Relaxed structures: Fm-3m Pd(111) on P-421m BaSe3(100)

9 cells of Pd(111) on 2 of BaSe3(100), with [1-10] along [01-1]; the film is strained by +2.3% and +2.1% in the plane and −1.9% along its normal. The learned potential PET-MAD placed the film on the substrate, for up to three pairs of terminations. DFT then relaxed up to 6 Å on each side of the interface, with the rest of the substrate held and the rest of the film rigid, and the same atoms of each slab alone.

The interface (Ba14Pd54Se42), relaxed in r2SCAN+rVV10:
110
Lattice="4.2286 7.3075 0 -4.2286 7.3075 0 0 0 51.2" pbc="T T F"
Se -2.121 9.313 6.852
Se 2.107 9.313 6.852
Se 0.778 3.45 8.151
Se 0.779 10.758 8.151
Ba 0.023 0.088 8.554
Ba 0.023 7.395 8.554
Se -2.148 4.957 9.547
Se 2.08 4.957 9.547
Se -2.055 8.767 10.633
Se 2.173 8.767 10.633
Ba 0.017 3.712 11.948
Ba 0.017 11.02 11.948
Se -0.733 7.349 12.03
Se 3.495 7.349 12.03
Se -2.056 5.91 13.374
Se 2.172 5.91 13.374
Se -2.172 9.564 14.233
Se 2.056 9.564 14.233
Ba 0 0 15.63
Se 0.724 3.654 15.63
Ba 0 7.308 15.63
Se 0.724 10.961 15.63
Se -2.172 5.051 17.028
Se 2.056 5.051 17.028
Se -2.056 8.705 17.887
Se 2.172 8.705 17.887
Ba 0 3.654 19.284
Se -0.724 7.308 19.284
Se 3.504 7.308 19.284
Ba 0 10.961 19.284
Se -2.056 5.91 20.681
Se 2.172 5.91 20.681
Se -2.172 9.564 21.54
Se 2.056 9.564 21.54
Ba 0 0 22.938
Se 0.724 3.654 22.938
Ba 0 7.308 22.938
Se 0.724 10.961 22.938
Se -2.172 5.051 24.335
Se 2.056 5.051 24.335
Se -2.056 8.705 25.194
Se 2.172 8.705 25.194
Se 3.481 7.23 26.479
Se -0.715 7.281 26.523
Ba 0.013 3.583 26.621
Ba 0.015 10.887 26.635
Se 2.196 5.812 27.927
Se -1.942 5.834 27.99
Se -2.185 9.941 29.085
Se 2.096 9.992 29.122
Ba -0.06 0.287 29.693
Ba 0.016 7.759 29.845
Se 0.604 10.84 31.497
Se 0.491 2.797 31.623
Se 2.104 5.697 31.555
Se -2.135 6.321 31.741
Pd 0.597 4.619 33.182
Pd -2.195 4.466 33.259
Pd -2.216 9.401 33.322
Pd 0.599 9.351 33.339
Pd -0.806 11.821 33.267
Pd -0.862 2.103 33.417
Pd -3.688 7.05 33.418
Pd 2.022 7.088 33.432
Pd -0.725 7.064 33.471
Pd 0.595 2.947 35.586
Pd -0.837 5.328 35.567
Pd 1.99 5.355 35.568
Pd -2.221 7.808 35.635
Pd 0.607 7.826 35.617
Pd 3.434 7.794 35.628
Pd -0.832 10.232 35.562
Pd 1.981 10.243 35.593
Pd 0.588 12.652 35.589
Pd 0.597 1.306 37.809
Pd -0.825 3.735 37.786
Pd 1.996 3.74 37.78
Pd -2.232 6.162 37.801
Pd 0.579 6.169 37.789
Pd 3.398 6.159 37.799
Pd -0.814 8.616 37.802
Pd 2.007 8.607 37.808
Pd 0.581 11.036 37.793
Pd -0.821 2.078 39.987
Pd -2.231 4.514 39.987
Pd 0.588 4.514 39.987
Pd -3.64 6.95 39.987
Pd -0.821 6.95 39.987
Pd 1.998 6.95 39.987
Pd -2.231 9.386 39.987
Pd 0.588 9.386 39.987
Pd -0.821 11.821 39.987
Pd 0.589 2.887 42.166
Pd -0.821 5.323 42.166
Pd 1.998 5.323 42.166
Pd -2.23 7.759 42.166
Pd 0.589 7.759 42.166
Pd 3.408 7.759 42.166
Pd -0.821 10.195 42.166
Pd 1.998 10.195 42.166
Pd 0.589 12.63 42.166
Pd 0.59 1.264 44.371
Pd -0.819 3.7 44.371
Pd 2 3.7 44.371
Pd -2.229 6.136 44.371
Pd 0.59 6.136 44.371
Pd 3.409 6.136 44.371
Pd -0.819 8.572 44.371
Pd 2 8.572 44.371
Pd 0.59 11.008 44.371

The strained slab of Fm-3m Pd(111) alone (Pd54), relaxed in r2SCAN+rVV10:
54
Lattice="4.2286 7.3075 0 -4.2286 7.3075 0 0 0 24" pbc="T T F"
Pd -0.822 2.125 6.528
Pd -2.233 4.565 6.527
Pd 0.584 4.562 6.528
Pd -3.643 6.998 6.527
Pd -0.823 7 6.528
Pd 1.997 6.998 6.528
Pd -2.232 9.437 6.527
Pd 0.586 9.433 6.528
Pd -0.824 11.868 6.528
Pd 0.581 2.933 8.733
Pd -0.829 5.369 8.735
Pd 1.99 5.369 8.733
Pd -2.238 7.806 8.733
Pd 0.582 7.806 8.734
Pd 3.399 7.805 8.735
Pd -0.829 10.241 8.735
Pd 1.99 10.243 8.733
Pd 0.58 12.678 8.733
Pd 0.579 1.304 10.91
Pd -0.83 3.74 10.91
Pd 1.988 3.74 10.911
Pd -2.24 6.177 10.91
Pd 0.58 6.176 10.909
Pd 3.397 6.177 10.911
Pd -0.831 8.612 10.91
Pd 1.988 8.614 10.91
Pd 0.58 11.05 10.91
Pd -0.829 2.113 13.089
Pd -2.238 4.549 13.089
Pd 0.581 4.549 13.089
Pd -3.648 6.985 13.089
Pd -0.829 6.985 13.089
Pd 1.99 6.985 13.089
Pd -2.238 9.421 13.089
Pd 0.581 9.421 13.089
Pd -0.829 11.857 13.089
Pd 0.581 2.922 15.267
Pd -0.828 5.358 15.267
Pd 1.991 5.358 15.267
Pd -2.238 7.794 15.267
Pd 0.581 7.794 15.267
Pd 3.4 7.794 15.267
Pd -0.828 10.23 15.267
Pd 1.991 10.23 15.267
Pd 0.581 12.666 15.267
Pd 0.583 1.3 17.473
Pd -0.827 3.736 17.473
Pd 1.992 3.736 17.473
Pd -2.236 6.171 17.473
Pd 0.583 6.171 17.473
Pd 3.402 6.171 17.473
Pd -0.827 8.607 17.473
Pd 1.992 8.607 17.473
Pd 0.583 11.043 17.473
